Relaxed structures from a DFT study of interstitial O in amorphous In-Ga-Zn oxide (In:Ga:Zn = 3:1:1)

They can include metastable forms and reference structures, such as a clean host or a free molecule. Learned potentials proposed many of the starting structures, and made any amorphous part.

A periodic cell (Ga14In42O99Zn14, charge -1, net moment 1 μB), relaxed in HSE06:
169
Lattice="13.0672 0 0 0 13.0672 0 0 0 13.0672" pbc="T T T"
O 3.636 2.635 0.033
O 4.246 11.119 0.017
O 3.645 5.37 0.063
Ga 5.326 1.984 0.179
Ga 0.04 8.624 0.264
O 0.244 10.39 0.449
O 6.588 9.402 0.489
O 6.844 2.886 0.717
Ga 12.534 3.642 0.862
O 6.654 6.454 0.916
O 11.756 1.961 0.98
O 1.161 2.943 1.016
In 2.517 7.088 1.009
O 9.198 1.092 1.234
In 7.987 8.073 1.297
In 4.645 9.482 1.266
Zn 4.194 12.386 1.428
O 2.409 0.12 1.46
O 5.512 0.677 1.461
In 2.902 3.967 1.512
O 9.186 4.203 1.474
In 9.691 11.168 1.515
In 7.211 4.674 1.655
In 0.321 12.177 1.69
O 0.474 7.826 1.834
In 7.398 0.798 2.147
O 11.844 4.797 2.099
O 11.25 12.35 2.124
O 9.562 9.226 2.21
Ga 10.774 1.07 2.257
O 2.036 5.628 2.393
O 7.908 11.764 2.444
O 3.132 8.523 2.493
Ga 10.062 5.161 2.796
O 8.694 6.646 2.834
O 4.923 11.005 2.775
O 3.624 2.84 3.072
In 0.097 6.148 3.12
O 6.767 8.706 3.069
Zn 1.127 9.211 3.055
Ga 6.727 10.531 3.137
O 0.382 0.672 3.298
In 2.417 1.177 3.314
O 0.842 11.01 3.321
O 6.476 4.737 3.521
O 10.876 1.836 3.893
O 11.145 6.492 3.941
O 7.58 1.474 4.045
In 9.792 8.136 4.01
In 6.842 6.781 4.191
O 9.485 4.37 4.408
O 0.929 7.728 4.434
In 12.829 2.379 4.51
O 0.156 4.506 4.564
In 3.049 7.835 4.613
O 3.604 0.19 4.675
Zn 0.277 12.193 4.695
Zn 4.273 3.075 4.813
O 4.867 6.974 4.812
In 7.551 3.535 4.878
O 6.515 11.112 4.927
In 4.34 11.377 4.872
O 11.168 9.266 5.074
Zn 7.309 12.972 5.117
O 1.649 2.015 5.259
O 3.196 9.752 5.338
In 11.145 5.024 5.548
O 8.126 7.997 5.514
O 11.759 12.739 5.656
O 9.113 12.592 5.824
In 10.211 1.309 5.875
O 5.815 2.773 5.874
Zn 12.665 8.173 5.882
O 6.907 5.493 6.024
In 10.546 11.008 5.957
O 3.375 4.224 6.067
O 11.585 3.023 6.19
In 1.39 5.064 6.162
Zn 7.21 9.638 6.191
O 2.631 6.753 6.538
O 1.133 12.04 6.509
In 2.488 0.637 6.599
O 8.378 2.491 6.643
In 4.755 5.857 6.552
O 12.594 6.226 6.604
O 6.668 0.081 7.01
O 3.733 11.921 7.011
O 8.813 10.3 7.149
In 2.338 10.372 7.138
O 9.883 5.558 7.242
Ga 6.572 1.914 7.28
O 0.704 9.086 7.308
In 7.919 6.638 7.378
O 5.921 10.059 7.561
Zn 8.372 12.188 7.637
Zn 9.118 3.887 7.711
In 12.5 12.704 7.755
O 3.665 1.788 7.9
O 11.337 11.005 7.871
Zn 5.424 11.905 7.897
O 10.895 1.074 7.955
Zn 12.206 2.586 7.984
Ga 3.322 3.617 7.98
O 1.542 4.166 8.041
O 5.646 7.25 8.091
Zn 1.783 7.511 8.121
O 11.084 8.312 8.118
O 0.709 1.316 8.159
O 4.697 4.782 8.322
In 11.591 6.299 8.469
Ga 9.548 9.255 8.483
O 3.159 8.923 8.605
Ga 5.04 8.909 8.641
O 8.438 7.865 8.92
In 12.529 9.644 8.886
O 6.304 2.118 9.086
O 7.412 5.302 9.116
O 12.008 4.067 9.277
O 9.361 3.158 9.405
O 0.325 7.08 9.38
O 8.548 12.743 9.41
Ga 5.568 5.951 9.541
O 0.391 11.831 9.536
Zn 9.762 1.24 9.594
O 5.161 12.528 9.697
Zn 1.235 0.514 9.855
In 4.278 1.518 9.92
In 0.905 3.65 9.985
O 3.124 3.31 10.113
O 9.687 10.05 10.125
In 7.29 3.515 10.362
O 10.638 6.063 10.364
O 5.085 9.596 10.426
O 3.851 6.54 10.48
Ga 10.45 4.184 10.555
In 6.948 0.184 10.687
In 8.5 6.563 10.687
O 10.633 0.048 10.928
O 6.502 7.288 10.891
O 12.423 9.526 10.907
O 2.795 0.303 11.008
In 3.11 8.441 11.011
O 2.337 10.326 11.008
Ga 9.419 11.692 10.975
O 0.55 1.936 11.127
O 5.487 4.667 11.102
In 4.002 11.529 11.115
Ga 3.427 4.793 11.26
O 1.531 5.081 11.303
O 8.086 1.802 11.368
In 13.013 6.533 11.35
In 6.931 9.422 11.525
In 0.513 11.142 11.549
O 7.603 11.428 11.513
O 5.403 1.18 11.637
O 8.645 4.637 11.595
In 10.536 9.054 11.79
O 10.772 2.954 11.866
In 11.852 1.176 12.078
O 8.692 8.142 12.2
O 12.578 4.655 12.325
O 1.429 7.767 12.331
In 5.377 6.451 12.423
O 10.134 10.913 12.623
O 11.728 7.617 12.675
O 0.312 12.92 12.735
In 1.966 1.356 12.779
O 4.067 8.055 12.918
In 8.987 2.802 12.968

A periodic cell (Ga14In42O99Zn14, charge -2), relaxed in r2SCAN:
169
Lattice="13.0672 0 0 0 13.0672 0 0 0 13.0672" pbc="T T T"
O 3.634 2.658 0.017
O 3.664 5.382 0.093
O 4.243 11.114 0.052
Ga 5.305 1.941 0.201
Ga 0.069 8.628 0.228
O 0.305 10.392 0.448
O 6.612 9.425 0.459
Ga 12.417 3.765 0.662
O 6.85 2.803 0.768
O 11.595 2.084 0.885
O 1.062 3.049 0.867
O 6.65 6.46 0.944
In 2.536 7.101 1.017
O 9.187 0.97 1.225
In 8.006 8.092 1.278
In 4.686 9.468 1.291
O 2.405 0.155 1.463
In 2.839 3.976 1.495
O 9.204 4.101 1.51
In 9.654 11.246 1.497
Zn 4.171 12.377 1.452
O 5.431 0.708 1.572
In 7.23 4.649 1.61
In 0.358 12.162 1.702
O 0.498 7.854 1.826
O 11.845 4.863 2.039
O 11.286 12.381 2.087
In 7.363 0.845 2.166
Ga 10.784 1.099 2.232
O 9.538 9.289 2.231
O 2.057 5.651 2.437
O 3.143 8.538 2.513
O 7.877 11.795 2.476
Ga 10.079 5.167 2.768
O 8.72 6.651 2.795
O 4.909 11.016 2.807
O 6.714 8.712 3.036
O 3.595 2.868 3.07
In 0.097 6.169 3.108
Zn 1.13 9.224 3.062
Ga 6.721 10.542 3.163
O 0.373 0.686 3.288
In 2.428 1.177 3.34
O 0.891 11.026 3.359
O 6.483 4.731 3.491
O 10.857 1.862 3.873
O 11.158 6.521 3.944
In 9.804 8.161 4.001
O 7.617 1.491 4.077
In 6.839 6.782 4.153
O 9.495 4.395 4.393
O 0.913 7.748 4.443
In 12.816 2.389 4.497
O 0.144 4.513 4.544
In 3.038 7.837 4.627
O 3.632 0.22 4.712
Zn 0.265 12.206 4.71
Zn 4.289 3.07 4.799
O 4.871 6.982 4.805
In 7.562 3.56 4.887
In 4.33 11.377 4.905
O 6.523 11.121 4.955
O 11.197 9.292 5.062
Zn 7.303 12.982 5.126
O 1.639 2.035 5.269
O 3.182 9.751 5.379
In 11.152 5.047 5.541
O 8.126 8.017 5.486
O 11.753 12.78 5.663
O 9.107 12.614 5.837
In 10.193 1.347 5.888
O 5.815 2.781 5.881
Zn 12.654 8.177 5.898
O 6.915 5.495 6.002
In 10.541 11.026 5.953
O 3.389 4.211 6.061
O 11.584 3.037 6.2
In 1.401 5.045 6.151
Zn 7.215 9.638 6.198
In 4.76 5.855 6.548
O 1.112 12.044 6.51
In 2.47 0.651 6.625
O 12.623 6.229 6.609
O 2.638 6.75 6.554
O 8.38 2.521 6.663
O 6.68 0.093 7.024
O 3.722 11.93 7.045
O 9.883 5.586 7.215
O 8.799 10.331 7.155
In 2.317 10.382 7.19
Ga 6.569 1.932 7.303
O 0.706 9.059 7.315
In 7.92 6.642 7.371
O 5.89 10.046 7.529
Zn 9.174 3.902 7.732
Zn 8.416 12.242 7.672
In 12.471 12.719 7.786
O 3.702 1.781 7.895
O 11.324 11 7.882
Zn 5.444 11.898 7.879
O 10.883 1.109 7.998
Zn 12.182 2.613 8.014
Ga 3.348 3.609 7.996
O 0.714 1.337 8.148
O 1.574 4.181 8.051
O 5.646 7.242 8.085
Zn 1.758 7.469 8.142
O 11.09 8.309 8.055
O 4.744 4.755 8.316
In 11.604 6.289 8.479
Ga 9.556 9.249 8.457
O 3.146 8.887 8.634
Ga 5.034 8.9 8.639
O 8.407 7.895 8.903
In 12.532 9.621 8.899
O 6.313 2.11 9.121
O 7.414 5.323 9.137
O 12.031 4.111 9.273
O 9.37 3.266 9.44
O 0.326 7.084 9.436
O 8.611 12.815 9.434
Ga 5.577 5.939 9.55
O 0.478 11.789 9.472
O 5.169 12.513 9.669
Zn 1.265 0.51 9.817
Zn 9.849 1.343 9.751
In 4.299 1.5 9.939
In 0.92 3.649 9.995
O 3.158 3.29 10.105
O 9.679 9.999 10.121
O 10.598 6.132 10.323
In 7.368 3.531 10.371
O 5.096 9.598 10.415
O 3.878 6.52 10.48
In 6.947 0.167 10.669
In 8.524 6.544 10.684
Ga 10.602 4.229 10.755
O 10.824 12.912 10.82
O 6.522 7.285 10.891
O 12.425 9.547 10.931
Ga 9.459 11.667 10.933
O 2.782 0.282 10.997
In 3.081 8.417 10.989
O 2.356 10.326 11.025
O 0.548 1.905 11.097
O 5.514 4.649 11.129
In 4.035 11.53 11.14
Ga 3.433 4.776 11.28
O 7.977 1.791 11.427
O 1.57 5.021 11.36
In 12.987 6.382 11.419
O 10.565 2.51 11.508
In 6.965 9.408 11.484
In 0.531 11.163 11.529
O 7.632 11.412 11.478
O 5.33 1.005 11.72
O 8.728 4.622 11.7
In 10.548 9.024 11.803
In 11.876 1.067 12.076
O 12.022 4.625 12.135
O 8.704 8.116 12.216
O 1.428 7.717 12.316
In 5.384 6.46 12.428
O 10.124 10.896 12.625
O 11.739 7.605 12.716
In 1.958 1.392 12.75
O 0.357 12.917 12.76
O 4.074 8.074 12.911
In 9.043 2.714 12.974

A periodic cell (Ga14In42O99Zn14, charge -2), relaxed in HSE06:
169
Lattice="13.0672 0 0 0 13.0672 0 0 0 13.0672" pbc="T T T"
O 3.637 2.632 0.048
O 4.25 11.121 0.036
O 3.657 5.379 0.082
Ga 5.321 1.953 0.192
Ga 0.071 8.628 0.229
O 0.287 10.394 0.438
O 6.601 9.41 0.49
Ga 12.42 3.773 0.652
O 6.84 2.843 0.758
O 1.072 3.069 0.832
O 11.649 2.073 0.899
O 6.661 6.449 0.933
In 2.534 7.095 1.015
O 9.185 1.04 1.237
In 8.002 8.079 1.292
In 4.664 9.481 1.276
Zn 4.182 12.387 1.439
O 2.407 0.157 1.461
O 5.48 0.69 1.528
In 2.838 3.971 1.484
O 9.204 4.135 1.488
In 9.685 11.202 1.519
In 7.237 4.659 1.631
In 0.35 12.171 1.69
O 0.492 7.845 1.821
O 11.852 4.861 2.041
O 11.276 12.393 2.062
In 7.383 0.817 2.167
Ga 10.787 1.113 2.223
O 9.545 9.262 2.241
O 2.044 5.643 2.409
O 3.143 8.531 2.504
O 7.901 11.774 2.464
Ga 10.082 5.167 2.766
O 8.724 6.648 2.807
O 4.923 11.003 2.792
O 3.569 2.875 3.076
In 0.1 6.162 3.105
O 6.753 8.702 3.064
Zn 1.135 9.219 3.051
Ga 6.731 10.53 3.152
O 0.383 0.689 3.282
In 2.429 1.173 3.335
O 0.85 11.019 3.333
O 6.51 4.741 3.508
O 10.884 1.836 3.884
O 11.164 6.513 3.947
In 9.799 8.143 4.012
O 7.597 1.478 4.065
In 6.841 6.783 4.183
O 9.507 4.383 4.387
O 0.926 7.739 4.433
In 12.828 2.391 4.5
O 0.157 4.512 4.558
In 3.043 7.836 4.623
O 3.611 0.187 4.688
Zn 0.276 12.21 4.701
Zn 4.287 3.101 4.799
O 4.862 6.97 4.811
In 7.574 3.547 4.882
O 6.52 11.114 4.941
In 4.341 11.369 4.889
O 11.175 9.281 5.076
Zn 7.322 12.974 5.137
O 1.637 2.006 5.264
O 3.187 9.75 5.355
In 11.158 5.04 5.535
O 8.133 8.003 5.5
O 11.758 12.75 5.668
O 9.125 12.603 5.845
In 10.225 1.317 5.89
O 5.827 2.778 5.867
Zn 12.662 8.171 5.891
O 6.902 5.5 6.017
In 10.547 11.011 5.974
O 3.382 4.227 6.067
O 11.585 3.032 6.196
In 1.395 5.059 6.169
Zn 7.221 9.636 6.212
O 1.126 12.038 6.508
In 2.478 0.638 6.615
O 8.396 2.506 6.64
In 4.748 5.872 6.564
O 12.609 6.224 6.613
O 2.624 6.758 6.554
O 6.689 0.094 7.03
O 3.729 11.919 7.018
O 9.891 5.56 7.21
O 8.81 10.325 7.169
In 2.324 10.374 7.158
Ga 6.583 1.933 7.29
O 0.699 9.075 7.322
In 7.934 6.602 7.383
O 5.902 10.052 7.551
Zn 9.245 3.845 7.718
Zn 8.421 12.238 7.681
In 12.488 12.714 7.78
O 3.679 1.779 7.899
O 11.341 11.009 7.883
Zn 5.434 11.907 7.883
O 10.896 1.101 7.996
Zn 12.211 2.602 8.004
Ga 3.336 3.607 7.992
O 1.558 4.157 8.044
O 0.719 1.316 8.138
O 5.625 7.252 8.098
O 11.082 8.309 8.081
Zn 1.759 7.496 8.153
O 4.705 4.78 8.322
In 11.595 6.291 8.482
Ga 9.539 9.232 8.472
O 3.144 8.922 8.618
Ga 5.029 8.911 8.649
O 8.403 7.871 8.896
In 12.516 9.627 8.896
O 6.303 2.138 9.095
O 7.391 5.333 9.151
O 12.036 4.097 9.276
O 9.376 3.253 9.445
O 0.312 7.069 9.434
O 8.594 12.806 9.448
O 0.456 11.813 9.5
Ga 5.564 5.953 9.553
O 5.164 12.522 9.68
Zn 1.257 0.518 9.829
Zn 9.839 1.33 9.759
In 4.302 1.516 9.933
In 0.919 3.659 10.002
O 3.153 3.296 10.107
O 9.679 10.001 10.124
In 7.369 3.535 10.347
O 10.565 6.114 10.301
O 5.085 9.6 10.429
O 3.871 6.552 10.481
In 6.942 0.164 10.682
In 8.507 6.543 10.694
Ga 10.604 4.232 10.754
O 6.517 7.298 10.914
O 12.413 9.564 10.916
O 10.77 12.94 10.878
O 2.792 0.302 10.999
In 3.104 8.437 11.018
O 2.357 10.331 11.037
Ga 9.439 11.658 10.95
O 0.543 1.917 11.099
O 5.494 4.672 11.119
In 4.018 11.545 11.133
Ga 3.432 4.802 11.258
O 1.575 5.043 11.33
O 7.966 1.802 11.409
In 13.004 6.394 11.415
In 6.941 9.405 11.521
In 0.527 11.157 11.529
O 7.61 11.401 11.473
O 10.563 2.543 11.557
O 5.342 1.047 11.696
O 8.7 4.625 11.682
In 10.541 9.025 11.797
In 11.874 1.085 12.084
O 12.036 4.651 12.132
O 8.701 8.12 12.223
O 1.438 7.727 12.324
In 5.385 6.448 12.435
O 10.092 10.871 12.638
O 11.751 7.62 12.683
O 0.356 12.918 12.749
In 1.956 1.396 12.751
O 4.079 8.062 12.925
In 9.002 2.742 12.961
